Relaxed structures: Fm-3m MgO(100) on R-3m KYS2(10-14)

4 cells of MgO(100) on 1 of KYS2(10-14), with [001] along [1-210]; the film is strained by +3.1% and −3.8% in the plane and +0.5% along its normal. The learned potential PET-MAD placed the film on the substrate, for up to three pairs of terminations. DFT then relaxed up to 6 Å on each side of the interface, with the rest of the substrate held and the rest of the film rigid, and the same atoms of each slab alone.

The interface (7 K, 36 Mg, 36 O, 14 S and 7 Y atoms), relaxed in r2SCAN+rVV10:
100
Lattice="4.0265 0 0 0 8.6315 0 0 0 51.2" pbc="T T F"
K 0.005 5.948 6.733
S 2.016 8.435 6.727
Y 0 1.541 7.11
S 2.015 3.459 7.079
S 0.001 1.663 9.755
Y 2.013 3.578 9.827
K 2.015 7.832 9.827
S 4.026 5.428 10.006
S 2.013 3.556 12.603
K 0 1.118 12.782
Y 0 5.434 12.782
S 2.013 7.311 12.961
S 0 5.435 15.541
K 2.013 2.996 15.72
Y 2.013 7.312 15.72
S 0 0.558 15.899
S 2.013 7.313 18.479
Y 0 0.559 18.658
K 0 4.875 18.658
S 2.013 2.437 18.837
S 4.025 0.572 21.432
Y 2.012 2.422 21.606
K 2.013 6.798 21.588
S 4.025 4.333 21.696
S 2.011 2.55 24.348
Y 4.02 4.453 24.333
K 4.017 0.091 24.647
S 2.012 6.227 24.645
Mg 2.063 6.415 27.485
O 0.051 2.117 27.628
Mg 2.064 2.128 27.586
O 2.067 4.26 27.642
O 0.05 6.421 27.649
O 2.066 8.601 27.581
Mg 0.054 4.273 27.787
Mg 0.053 8.578 27.76
Mg 0.051 2.113 29.767
O 2.064 2.11 29.76
O 0.052 4.269 29.796
Mg 2.066 4.284 29.781
Mg 0.051 6.432 29.754
O 2.064 6.436 29.766
O 0.052 8.592 29.776
Mg 2.065 8.579 29.766
O 0.051 2.115 31.878
Mg 2.065 2.115 31.874
Mg 0.052 4.277 31.889
O 2.065 4.274 31.881
O 0.051 6.435 31.878
Mg 2.064 6.436 31.872
Mg 0.051 8.589 31.884
O 2.065 8.592 31.876
Mg 0.051 2.119 33.986
O 2.065 2.119 33.986
O 0.051 4.277 33.986
Mg 2.065 4.277 33.986
Mg 0.051 6.435 33.986
O 2.065 6.435 33.986
O 0.051 8.593 33.986
Mg 2.065 8.593 33.986
O 0.051 2.119 36.09
Mg 2.065 2.119 36.09
Mg 0.051 4.277 36.09
O 2.065 4.277 36.09
O 0.051 6.435 36.09
Mg 2.065 6.435 36.09
Mg 0.051 8.593 36.09
O 2.065 8.593 36.09
Mg 0.051 2.119 38.194
O 2.065 2.119 38.194
O 0.051 4.277 38.194
Mg 2.065 4.277 38.194
Mg 0.051 6.435 38.194
O 2.065 6.435 38.194
O 0.051 8.593 38.194
Mg 2.065 8.593 38.194
O 0.05 2.118 40.283
Mg 2.064 2.118 40.3
Mg 0.05 4.276 40.3
O 2.063 4.276 40.283
O 0.05 6.434 40.283
Mg 2.064 6.434 40.3
Mg 0.05 8.592 40.3
O 2.063 8.591 40.283
Mg 0.049 2.119 42.401
O 2.062 2.116 42.381
O 0.049 4.274 42.381
Mg 2.063 4.277 42.401
Mg 0.049 6.435 42.401
O 2.062 6.432 42.381
O 0.049 8.589 42.381
Mg 2.063 8.593 42.401
O 0.05 2.116 44.51
Mg 2.063 2.116 44.494
Mg 0.05 4.274 44.494
O 2.063 4.273 44.51
O 0.05 6.431 44.51
Mg 2.063 6.432 44.494
Mg 0.05 8.59 44.494
O 2.063 8.589 44.51

The strained slab of Fm-3m MgO(100) alone (36 Mg and 36 O atoms), relaxed in r2SCAN+rVV10:
72
Lattice="4.0265 0 0 0 8.6315 0 0 0 30.24" pbc="T T F"
O 0.05 2.141 6.668
Mg 2.063 2.141 6.709
Mg 0.05 4.299 6.709
O 2.063 4.299 6.668
O 0.05 6.457 6.668
Mg 2.063 6.457 6.709
Mg 0.05 8.615 6.709
O 2.063 8.615 6.668
Mg 0.05 2.141 8.796
O 2.063 2.141 8.803
O 0.05 4.299 8.803
Mg 2.063 4.299 8.796
Mg 0.05 6.457 8.796
O 2.063 6.457 8.803
O 0.05 8.615 8.803
Mg 2.063 8.615 8.796
O 0.05 2.141 10.908
Mg 2.063 2.141 10.908
Mg 0.05 4.299 10.908
O 2.063 4.299 10.908
O 0.05 6.457 10.908
Mg 2.063 6.457 10.908
Mg 0.05 8.615 10.908
O 2.063 8.615 10.908
Mg 0.05 2.142 13.016
O 2.063 2.142 13.016
O 0.05 4.3 13.016
Mg 2.063 4.3 13.016
Mg 0.05 6.457 13.016
O 2.063 6.457 13.016
O 0.05 8.615 13.016
Mg 2.063 8.615 13.016
O 0.05 2.142 15.12
Mg 2.063 2.142 15.12
Mg 0.05 4.3 15.12
O 2.063 4.3 15.12
O 0.05 6.457 15.12
Mg 2.063 6.457 15.12
Mg 0.05 8.615 15.12
O 2.063 8.615 15.12
Mg 0.05 2.142 17.223
O 2.063 2.142 17.223
O 0.05 4.3 17.223
Mg 2.063 4.3 17.223
Mg 0.05 6.457 17.223
O 2.063 6.457 17.223
O 0.05 8.615 17.223
Mg 2.063 8.615 17.223
O 0.049 2.14 19.313
Mg 2.062 2.14 19.33
Mg 0.049 4.298 19.33
O 2.062 4.298 19.313
O 0.049 6.456 19.313
Mg 2.062 6.456 19.33
Mg 0.049 8.614 19.33
O 2.062 8.614 19.313
Mg 0.048 2.142 21.431
O 2.061 2.138 21.411
O 0.048 4.296 21.411
Mg 2.061 4.3 21.431
Mg 0.048 6.457 21.431
O 2.061 6.454 21.411
O 0.048 8.612 21.411
Mg 2.061 8.615 21.431
O 0.049 2.138 23.539
Mg 2.062 2.139 23.524
Mg 0.048 4.297 23.524
O 2.062 4.296 23.539
O 0.049 6.454 23.539
Mg 2.062 6.454 23.524
Mg 0.048 8.612 23.524
O 2.062 8.611 23.539
